Relaxed structures from a DFT study of the aqueous equilibrium [Au(H2O)2]⁺ + C3H3N2⁻ ⇌ [Au(C3H4N2)(OH)] + H2O; ligand, in any protonation state: pyrazole

They can include metastable forms and fragments. Learned potentials proposed many of the starting structures.

A dissolved species (1 Au, 3 C, 5 H, 2 N and 1 O atoms, singlet), relaxed in B3LYP-D4 in a continuum of water:
12
pbc="F F F"
Au 1.855 -0.589 -1.042
C -1.878 -0.153 0.779
C -1.51 1.186 0.841
C -0.235 1.242 0.255
N 0.142 0.016 -0.138
N -0.866 -0.817 0.188
H -2.774 -0.678 1.106
H -2.085 2.01 1.254
H 0.424 2.093 0.096
O 3.526 -1.16 -1.997
H 4.201 -1.339 -1.324
H -0.799 -1.812 -0.017

A dissolved species (1 Au, 3 C, 5 H, 2 N and 1 O atoms, singlet), relaxed in B3LYP-D4 in a continuum of water:
12
pbc="F F F"
Au -2.162 0.358 -0.263
C 1.884 0.314 0.773
C 1.94 -0.733 -0.14
C 0.626 -0.875 -0.616
N -0.173 0.029 -0.027
N 0.606 0.74 0.811
H 2.647 0.783 1.391
H 2.813 -1.315 -0.423
H 0.219 -1.573 -1.343
O -4.125 0.725 -0.467
H 0.209 1.493 1.37
H -4.486 0.054 -1.066

A dissolved species with 12 outer waters (1 Au, 3 C, 29 H, 2 N and 13 O atoms, singlet), relaxed in B3LYP-D4 in a continuum of water:
48
pbc="F F F"
Au -0.34 2.374 -1.064
C -4.455 2.52 -1.386
C -4.276 3.889 -1.565
C -2.888 4.088 -1.489
N -2.276 2.913 -1.278
N -3.239 1.971 -1.218
H -5.352 1.904 -1.366
H -5.044 4.641 -1.728
H -2.306 5.003 -1.574
O 1.531 1.651 -0.88
H 1.843 1.754 0.045
H -2.962 0.98 -1.052
O 4.365 -1.021 -1.1
H 5.307 -1.155 -1.287
H 4.1 -0.244 -1.656
O -0.288 1.818 2.464
H -0.62 2.373 1.74
H 0.674 1.72 2.265
O 2.669 -2.762 2.565
H 1.801 -2.665 2.093
H 2.455 -2.67 3.506
O -1.174 -4.506 0.388
H -1.606 -4.933 1.143
H -1.905 -4.056 -0.107
O 0.369 -2.375 1.195
H -0.154 -3.169 0.921
H 0.547 -1.878 0.36
O 3.531 1.166 -2.517
H 2.745 1.409 -1.941
H 3.154 0.93 -3.378
O -3.053 -3.131 -1.059
H -3.954 -3.192 -0.707
H -2.788 -2.185 -0.927
O 0.649 -0.893 -1.105
H 1.049 0.019 -1.022
H 1.087 -1.307 -1.863
O -1.599 -0.588 2.002
H -1.126 0.256 2.193
H -0.882 -1.246 1.842
O 3.952 -0.511 1.591
H 4.099 -0.698 0.633
H 3.519 -1.32 1.954
O -2.165 -0.565 -0.665
H -2.049 -0.526 0.322
H -1.24 -0.629 -0.989
O 2.384 1.647 1.801
H 2.943 2.363 2.137
H 2.97 0.838 1.762
